Relaxed structures from a DFT study of an N dangling bond (backed by three Ga) near the interface of Si3N4 on the polar faces of GaN

They can include metastable forms and reference structures, such as a clean host or a free molecule. Learned potentials proposed many of the starting structures, and made any amorphous part.

A reaction's end (Ga75H23N146Si50), relaxed in HSE06:
294
Lattice="11.4786 0 0 -0.4415 11.4701 0 -0.2932 -0.2245 23.9293" pbc="T T T"
H 7.232 10.286 0.01
N 10.158 1.232 0.435
N 0.031 6.626 0.545
N 9.179 4.409 0.685
N 6.988 1.961 0.822
N 3.832 2.7 0.843
N 0.758 3.563 0.834
N 6.124 4.968 0.778
N 2.16 8.852 0.846
N 10.532 9.629 0.792
N 4.305 11.076 0.776
N 1.683 0.425 0.863
N 3.051 5.767 0.892
N 8.305 7.347 0.943
N 5.243 8.072 0.948
N 7.413 10.389 0.998
Ga 8.736 2.495 1.249
Ga 9.225 10.966 1.312
Ga 6.529 0.26 1.448
Ga 0.399 1.676 1.357
Ga 5.682 3.158 1.426
Ga 10.949 4.872 1.417
Ga 4.744 6.249 1.438
Ga 1.779 7.023 1.376
Ga 10.136 7.836 1.361
Ga 0.831 10.176 1.395
Ga 3.373 0.888 1.459
Ga 2.577 4.073 1.471
Ga 7.839 5.549 1.472
Ga 3.903 9.338 1.516
Ga 6.992 8.607 1.571
N 0.35 1.737 3.337
N 8.794 2.501 3.271
N 10.963 4.828 3.339
N 10.102 7.84 3.321
N 9.213 10.934 3.296
N 6.53 0.187 3.403
N 3.472 0.94 3.409
N 5.648 3.253 3.381
N 2.564 3.993 3.414
N 7.869 5.542 3.39
N 4.811 6.307 3.404
N 1.687 7.084 3.361
N 3.902 9.362 3.431
N 0.808 10.117 3.369
N 7.001 8.606 3.473
Ga 1.677 0.446 3.987
Ga 10.087 1.232 3.992
Ga 7.011 1.988 3.959
Ga 3.894 2.726 4.036
Ga 0.797 3.503 4.001
Ga 9.209 4.261 3.987
Ga 6.098 5.021 4.033
Ga 3.017 5.798 3.99
Ga -0.056 6.595 4.023
Ga 8.348 7.328 4.026
Ga 2.114 8.857 4.032
Ga 10.524 9.643 3.98
Ga 7.453 10.422 4.012
Ga 5.224 8.077 4.066
Ga 4.341 11.153 4.066
N 7.005 1.981 5.933
N 9.212 4.269 5.938
N 10.523 9.643 5.94
N 1.684 0.452 5.962
N 10.089 1.218 5.957
N 3.898 2.736 5.984
N 0.804 3.505 5.957
N 6.112 5.026 5.972
N 3.017 5.799 5.954
N -0.071 6.577 5.969
N 8.339 7.338 5.965
N 5.223 8.09 5.999
N 2.125 8.87 5.979
N 7.451 10.409 5.964
N 4.34 11.155 6.007
Ga 6.557 0.204 6.604
Ga 3.441 0.959 6.626
Ga 0.376 1.726 6.624
Ga 8.76 2.487 6.588
Ga 5.67 3.236 6.596
Ga 2.572 4.018 6.604
Ga 10.976 4.783 6.595
Ga 7.881 5.547 6.57
Ga 4.779 6.294 6.605
Ga 1.708 7.079 6.599
Ga 10.099 7.873 6.606
Ga 7 8.62 6.582
Ga 3.891 9.366 6.617
Ga 0.804 10.147 6.623
Ga 9.212 10.907 6.614
N 8.756 2.493 8.54
N 5.665 3.232 8.547
N 10.989 4.786 8.546
N 7.878 5.56 8.506
N 1.714 7.083 8.54
N 6.994 8.623 8.526
N 6.546 0.19 8.565
N 3.443 0.961 8.58
N 0.386 1.724 8.597
N 2.575 4.014 8.561
N 4.786 6.284 8.551
N 10.106 7.9 8.555
N 3.89 9.352 8.556
N 0.813 10.144 8.594
N 9.211 10.905 8.574
Ga 9.203 4.296 9.131
Ga -0.057 6.596 9.142
Ga 8.332 7.35 9.125
Ga 5.232 8.077 9.144
Ga 10.084 1.224 9.196
Ga 6.991 1.975 9.191
Ga 3.895 2.745 9.218
Ga 0.831 3.51 9.242
Ga 6.125 5.012 9.16
Ga 3.011 5.795 9.202
Ga 2.13 8.855 9.223
Ga 7.441 10.393 9.192
Ga 4.317 11.136 9.18
Ga 1.703 0.438 9.283
Ga 10.543 9.675 9.286
N 8.342 7.372 11.039
N 10.061 1.24 11.136
N 9.198 4.336 11.055
N 6.141 4.979 11.111
N 3.004 5.799 11.147
N -0.061 6.63 11.061
N 5.245 8.041 11.081
N 4.278 11.086 11.116
N 6.992 1.958 11.158
N 3.895 2.752 11.172
N 0.828 3.525 11.237
N 2.144 8.828 11.18
N 7.428 10.39 11.162
N 1.715 0.423 11.262
N 10.551 9.738 11.319
Ga 6.475 0.154 11.718
Ga 8.773 2.561 11.7
Ga 10.96 4.863 11.654
Ga 7.871 5.618 11.718
Ga 4.797 6.245 11.708
Ga 10.089 7.892 11.734
Ga 6.997 8.581 11.707
Ga 3.929 9.275 11.749
Ga 0.351 1.709 11.846
Ga 5.665 3.212 11.775
Ga 1.673 7.048 11.818
Ga 3.488 0.957 11.862
Ga 2.605 4.049 11.922
Ga 9.126 10.998 11.865
Ga 0.927 10.1 12.007
H 3.74 1.108 13.445
H 0.209 1.519 13.39
N 6.109 0.011 13.552
N 8.947 2.948 13.55
N 10.798 5.193 13.588
N 8.086 5.767 13.633
N 5.017 6.089 13.603
N 9.994 7.809 13.63
N 6.982 8.269 13.596
N 1.397 7.127 13.74
N 4.057 8.669 13.742
N 2.951 4.272 13.798
N 9.028 -0.003 13.938
N 5.578 3.124 13.872
H -0.014 4.531 14.01
N 1.567 9.809 13.958
H 6.547 3.378 14.089
Si 9.157 4.568 14.08
H 4.265 9.602 14.127
Si 8.4 7.407 14.15
Si 5.495 7.597 14.194
Si -0.221 6.831 14.264
Si 4.553 4.638 14.359
H 0.455 2.655 14.464
Si 2.382 8.333 14.481
H 9.325 10.973 14.487
Si 5.611 1.336 14.586
Si 6.962 11.181 14.621
Si 8.844 1.715 14.714
N 0.558 3.395 15.159
N 7.265 1.374 15.287
Si 2.18 3.906 15.27
Si 0.902 10.596 15.251
N 1.53 0.802 15.502
N 9.209 4.322 15.746
N 10.68 10.649 15.673
N 3.372 2.74 15.845
N 4.663 0.466 15.902
N 10.108 1.836 15.905
N 5.694 7.643 15.904
N 8.469 7.851 15.856
N 6.59 10.172 15.923
N -0.39 6.782 16.013
N 4.704 4.829 16.088
Si 10.618 3.459 16.174
N 2.805 8.039 16.169
Si -0.089 0.806 16.276
Si 3.027 1.177 16.276
H 9.047 5.108 16.36
N 1.952 5.251 16.398
Si 7.039 8.586 16.432
Si 9.808 7.581 16.896
Si 4.378 7.926 16.898
N 1.293 10.028 16.891
Si 5.275 10.866 16.915
Si 4.536 3.339 16.981
H 6.418 2.052 17.065
Si 0.498 5.748 17.149
Si 3.445 5.391 17.201
Si -0.359 10.201 17.293
N 4.247 9.576 17.517
N 11.072 4.214 17.614
Si 2.514 9.162 17.594
N 5.691 2.356 17.716
N 2.589 1.354 17.919
H 6.809 6.072 17.885
N 10.308 8.916 17.93
N -0.136 0.319 17.997
N 9.406 6.429 18.089
N 4.063 6.695 18.097
N 7.092 8.773 18.144
N 6.844 0.124 18.167
N 3.501 4.001 18.202
H 2.041 0.615 18.33
N 0.618 6.743 18.579
H 8.727 2.153 18.704
Si 7.943 6.01 18.823
Si 2.684 2.723 18.935
Si 7.375 10.368 18.862
Si 5.899 1.282 19.149
N 9.653 2.216 19.113
Si 10.066 3.895 19.052
N 2.114 8.844 19.328
Si 10.37 0.692 19.411
N 8.363 4.442 19.362
Si 10.586 6.508 19.363
N 8.985 10.68 19.481
Si 10.119 9.304 19.632
Si 6.514 8.137 19.707
Si 4.283 6.278 19.816
N 4.987 -0.073 19.948
Si 1.611 7.265 19.935
N 1.324 3.03 19.974
N 3.843 2.271 20.096
N 10.945 4.978 20.076
N 5.426 4.897 20.177
N 4.906 7.931 20.247
N 2.573 5.862 20.271
N 7.522 6.894 20.268
N 9.934 7.772 20.299
N 6.652 9.765 20.306
N 6.412 2.481 20.364
Si 7.106 4.056 20.445
N 2.147 0.316 20.502
Si 1.14 4.659 20.613
N -0.016 9.896 20.581
Si 1.73 10.059 20.572
Si 3.781 0.718 20.797
Si 4.902 3.35 20.753
Si 4.803 9.747 20.792
N 10.995 0.946 21.13
Si 1.138 1.598 21.05
H -0.374 10.702 21.104
Si 8.738 7.425 21.462
H 0.164 8.224 21.501
N 0.71 7.364 21.554
N 3.159 9.876 21.66
Si 7.307 10.156 21.882
N 8.365 0.344 22.111
N 7.346 4.323 22.188
N 0.78 4.831 22.323
N 8.347 8.87 22.261
H 7.552 0.898 22.391
N 4.514 3.566 22.413
N 9.547 6.05 22.366
N 5.561 10.174 22.385
N 4.06 0.912 22.476
Si 9.811 1.281 22.493
N 1.668 2.292 22.542
N 10.119 3.051 22.522
H 6.055 7.294 22.53
H 5.256 5.969 22.557
Si -0.159 6.238 22.646
H 6.495 7.87 22.697
Si 8.962 4.416 22.841
Si 0.379 3.355 23.041
Si 5.75 4.658 22.962
Si 4.067 10.813 22.953
Si 3.414 2.372 23.053
H 10.149 9.384 23.702
H 1.928 8.629 23.756
H 7.976 7.222 23.861
H 4.986 7.9 23.862
